Relaxed surfaces of NTi2 (I41/amd)

Miller indices refer to the conventional cell with roughly a = 4.1 Å, c = 8.8 Å. A slab's termination, or an adsorbate's site, needn't be the most stable one. Unless it was free, the lattice is the bulk crystal's, which may come from another functional.

A (001) slab (8 N and 16 Ti atoms), relaxed in r2SCAN:
24
Lattice="4.1276 0 0 0 4.1276 0 0 0 30.5327" pbc="T T F"
N 0 2.064 7.402
Ti 0 0 7.602
Ti 2.064 2.064 7.753
Ti 0 2.064 9.611
N 2.064 2.064 9.775
Ti 2.064 0 9.853
Ti 2.064 2.064 11.785
N 2.064 0 11.948
Ti 0 0 12.11
Ti 2.064 0 14.001
N 0 0 14.159
Ti 0 2.064 14.326
Ti 0 0 16.207
N 0 2.064 16.374
Ti 2.064 2.064 16.532
Ti 0 2.064 18.423
N 2.064 2.064 18.585
Ti 2.064 0 18.747
Ti 2.064 2.064 20.68
N 2.064 0 20.758
Ti 0 0 20.922
Ti 2.064 0 22.78
Ti 0 2.064 22.93
N 0 0 23.131

A (100) slab (10 N and 20 Ti atoms), relaxed in r2SCAN:
30
Lattice="4.1276 0 0 0 8.8564 0 0 0 22.9552" pbc="T T F"
N 2.064 2.224 7.237
N 0 8.846 7.237
Ti 2.064 4.263 7.428
Ti 0 6.808 7.428
Ti 2.064 0.202 7.471
Ti 0 2.013 7.471
Ti 2.064 2.349 9.419
N 2.064 4.414 9.43
Ti 0 4.587 9.387
Ti 2.064 6.484 9.387
N 0 6.656 9.43
Ti 0 8.722 9.419
N 0 -0.001 11.478
Ti 2.064 0.163 11.478
Ti 0 2.051 11.478
N 2.064 2.215 11.478
Ti 2.064 4.254 11.478
Ti 0 6.816 11.478
Ti 2.064 2.349 13.536
N 2.064 4.414 13.525
N 0 6.656 13.525
Ti 0 8.722 13.536
Ti 0 4.587 13.569
Ti 2.064 6.484 13.569
Ti 2.064 0.202 15.485
Ti 0 2.013 15.485
Ti 2.064 4.263 15.527
Ti 0 6.808 15.527
N 2.064 2.224 15.719
N 0 8.846 15.719

A (101) slab (8 N and 16 Ti atoms), relaxed in r2SCAN:
24
Lattice="4.1276 0 0 -2.0638 4.8855 0 0 0 28.5886" pbc="T T F"
Ti 2.064 1.409 7.474
N 2.064 3.187 8.141
Ti 0 3.186 8.466
Ti 0 0.098 9.088
N 2.064 0.255 9.118
Ti 2.064 2.114 10.048
Ti 0 4.435 11.081
N 2.064 1.399 11.971
Ti 0 1.56 12.01
Ti 2.064 3.264 12.821
N 0 3.414 12.891
Ti 2.064 0.383 13.76
Ti 0 2.677 14.829
N 0 4.531 15.697
Ti 2.064 4.682 15.768
Ti 2.064 1.499 16.578
N 0 1.661 16.617
Ti 0 3.51 17.507
Ti 0 0.946 18.541
N 0 2.805 19.47
Ti 2.064 2.961 19.5
Ti 0 4.759 20.123
N 2.064 4.758 20.448
Ti 0 1.65 21.114

A (100) slab with F added as an adsorbate (1 F, 20 N and 40 Ti atoms), relaxed in r2SCAN with the first 36 atoms held:
61
Lattice="8.2552 0 0 0 8.8564 0 0 0 22.9552" pbc="T T F"
N 2.064 2.224 5.987
N 6.191 2.224 5.987
N 0 8.846 5.987
N 4.128 8.846 5.987
Ti 2.064 0.202 6.221
Ti 6.191 0.202 6.221
Ti 0 2.013 6.221
Ti 4.128 2.013 6.221
Ti 2.064 4.263 6.178
Ti 6.191 4.263 6.178
Ti 0 6.808 6.178
Ti 4.128 6.808 6.178
Ti 0 4.587 8.137
Ti 4.128 4.587 8.137
Ti 2.064 6.484 8.137
Ti 6.191 6.484 8.137
Ti 2.064 2.349 8.169
Ti 6.191 2.349 8.169
N 2.064 4.414 8.18
N 6.191 4.414 8.18
N 0 6.656 8.18
N 4.128 6.656 8.18
Ti 0 8.722 8.169
Ti 4.128 8.722 8.169
N 0 -0.001 10.228
N 4.128 -0.001 10.228
Ti 2.064 0.163 10.228
Ti 6.191 0.163 10.228
Ti 0 2.051 10.228
Ti 4.128 2.051 10.228
N 2.064 2.215 10.228
N 6.191 2.215 10.228
Ti 2.064 4.254 10.228
Ti 6.191 4.254 10.228
Ti 0 6.816 10.228
Ti 4.128 6.816 10.228
Ti 6.161 2.339 12.28
Ti 2.081 2.366 12.277
N 2.07 4.415 12.299
N 6.191 4.412 12.275
Ti 0.003 4.583 12.299
Ti 2.061 6.488 12.299
N 4.128 6.658 12.275
N 8.249 6.655 12.299
Ti 4.158 8.732 12.28
Ti 8.238 8.705 12.277
Ti 4.123 4.593 12.356
Ti 6.196 6.477 12.356
Ti 2.067 0.216 14.162
Ti 8.252 1.998 14.162
Ti 6.197 0.194 14.253
Ti 4.122 2.02 14.253
Ti 6.193 4.234 14.259
Ti 1.891 4.314 14.342
Ti 0.173 6.756 14.342
Ti 4.126 6.837 14.259
N 2.047 2.246 14.431
N 0.017 8.825 14.431
N 4.124 0 14.467
N 6.195 2.214 14.467
F 1.032 5.535 15.704

A (100) slab with F added as an adsorbate (1 F, 20 N and 40 Ti atoms), relaxed in r2SCAN with the first 36 atoms held:
61
Lattice="8.2552 0 0 0 8.8564 0 0 0 22.9552" pbc="T T F"
N 2.064 2.224 5.987
N 6.191 2.224 5.987
N 0 8.846 5.987
N 4.128 8.846 5.987
Ti 2.064 0.202 6.221
Ti 6.191 0.202 6.221
Ti 0 2.013 6.221
Ti 4.128 2.013 6.221
Ti 2.064 4.263 6.178
Ti 6.191 4.263 6.178
Ti 0 6.808 6.178
Ti 4.128 6.808 6.178
Ti 0 4.587 8.137
Ti 4.128 4.587 8.137
Ti 2.064 6.484 8.137
Ti 6.191 6.484 8.137
Ti 2.064 2.349 8.169
Ti 6.191 2.349 8.169
N 2.064 4.414 8.18
N 6.191 4.414 8.18
N 0 6.656 8.18
N 4.128 6.656 8.18
Ti 0 8.722 8.169
Ti 4.128 8.722 8.169
N 0 -0.001 10.228
N 4.128 -0.001 10.228
Ti 2.064 0.163 10.228
Ti 6.191 0.163 10.228
Ti 0 2.051 10.228
Ti 4.128 2.051 10.228
N 2.064 2.215 10.228
N 6.191 2.215 10.228
Ti 2.064 4.254 10.228
Ti 6.191 4.254 10.228
Ti 0 6.816 10.228
Ti 4.128 6.816 10.228
Ti 0 4.577 12.205
Ti 2.105 2.357 12.279
Ti 6.15 2.357 12.279
N 2.069 4.407 12.308
N 6.186 4.407 12.308
Ti 2.058 6.477 12.336
Ti 6.198 6.477 12.336
N 4.128 6.644 12.295
N 0 6.654 12.264
Ti 0 8.705 12.266
Ti 4.128 8.719 12.287
Ti 4.128 4.592 12.394
Ti 0 1.963 14.108
Ti 2.06 0.194 14.207
Ti 6.195 0.194 14.207
Ti 4.128 2.029 14.283
Ti 1.752 4.277 14.318
Ti 6.503 4.277 14.318
Ti 0 6.772 14.292
Ti 4.128 6.847 14.291
N 2.032 2.23 14.431
N 6.224 2.23 14.431
N 0 8.811 14.429
N 4.128 0.01 14.48
F 0 5.168 15.545

A (001) slab (4 N and 8 Ti atoms), relaxed in r2SCAN:
12
Lattice="4.1276 0 0 0 4.1276 0 0 0 21.6763" pbc="T T F"
N 0 2.064 7.398
Ti 0 0 7.592
Ti 2.064 2.064 7.741
Ti 0 2.064 9.603
Ti 2.064 0 9.849
N 2.064 2.064 9.771
Ti 2.064 2.064 11.828
N 2.064 0 11.905
Ti 0 0 12.073
Ti 2.064 0 13.936
Ti 0 2.064 14.084
N 0 0 14.278

A (001) slab with F added as an adsorbate (1 F, 16 N and 32 Ti atoms), relaxed in r2SCAN with the first 24 atoms held:
49
Lattice="8.2552 0 0 0 8.2552 0 0 0 21.6763" pbc="T T F"
N 0 2.064 6.148
N 4.128 2.064 6.148
N 0 6.191 6.148
N 4.128 6.191 6.148
Ti 0 0 6.342
Ti 4.128 0 6.342
Ti 0 4.128 6.342
Ti 4.128 4.128 6.342
Ti 2.064 2.064 6.491
Ti 6.191 2.064 6.491
Ti 2.064 6.191 6.491
Ti 6.191 6.191 6.491
Ti 0 2.064 8.353
Ti 4.128 2.064 8.353
Ti 0 6.191 8.353
Ti 4.128 6.191 8.353
N 2.064 2.064 8.521
N 6.191 2.064 8.521
N 2.064 6.191 8.521
N 6.191 6.191 8.521
Ti 2.064 0 8.599
Ti 6.191 0 8.599
Ti 2.064 4.128 8.599
Ti 6.191 4.128 8.599
Ti 6.191 2.063 10.539
Ti 2.064 2.063 10.582
Ti 2.064 6.19 10.578
Ti 6.191 6.19 10.572
N 2.064 4.127 10.662
N 6.191 4.13 10.66
N 2.064 8.254 10.662
N 6.191 8.251 10.66
Ti 0 0.016 10.831
Ti 4.128 0.016 10.831
Ti 0 4.108 10.831
Ti 4.128 4.108 10.831
Ti 2.064 0.009 12.692
Ti 6.191 0.046 12.693
Ti 2.064 4.115 12.692
Ti 6.191 4.077 12.693
Ti 4.154 6.189 12.833
Ti 8.229 6.189 12.833
Ti 4.15 2.061 12.866
Ti 8.233 2.061 12.866
N 0.01 4.139 13.034
N 4.118 4.139 13.034
N 0.01 8.239 13.035
N 4.118 8.239 13.035
F 6.191 2.063 13.829

A (001) slab with F added as an adsorbate (1 F, 16 N and 32 Ti atoms), relaxed in r2SCAN with the first 24 atoms held:
49
Lattice="8.2552 0 0 0 8.2552 0 0 0 21.6763" pbc="T T F"
N 0 2.064 6.148
N 4.128 2.064 6.148
N 0 6.191 6.148
N 4.128 6.191 6.148
Ti 0 0 6.342
Ti 4.128 0 6.342
Ti 0 4.128 6.342
Ti 4.128 4.128 6.342
Ti 2.064 2.064 6.491
Ti 6.191 2.064 6.491
Ti 2.064 6.191 6.491
Ti 6.191 6.191 6.491
Ti 0 2.064 8.353
Ti 4.128 2.064 8.353
Ti 0 6.191 8.353
Ti 4.128 6.191 8.353
N 2.064 2.064 8.521
N 6.191 2.064 8.521
N 2.064 6.191 8.521
N 6.191 6.191 8.521
Ti 2.064 0 8.599
Ti 6.191 0 8.599
Ti 2.064 4.128 8.599
Ti 6.191 4.128 8.599
Ti 2.154 2.064 10.56
Ti 6.102 2.064 10.56
Ti 2.01 6.191 10.576
Ti 6.245 6.191 10.576
N 2.049 0.008 10.661
N 6.207 0.008 10.661
N 2.049 4.12 10.661
N 6.207 4.12 10.661
Ti 0 0.089 10.826
Ti 0 4.038 10.826
Ti 4.128 4.166 10.822
Ti 4.128 8.217 10.822
Ti 2.076 4.142 12.684
Ti 6.179 4.142 12.684
Ti 2.076 8.241 12.684
Ti 6.179 8.241 12.684
Ti 4.128 2.064 12.839
Ti 0 6.191 12.804
Ti 4.128 6.191 12.834
N 0 0.006 12.944
N 0 4.122 12.944
N 4.128 4.135 13.033
N 4.128 8.248 13.033
Ti 0 2.064 13.245
F 0 2.064 15.044
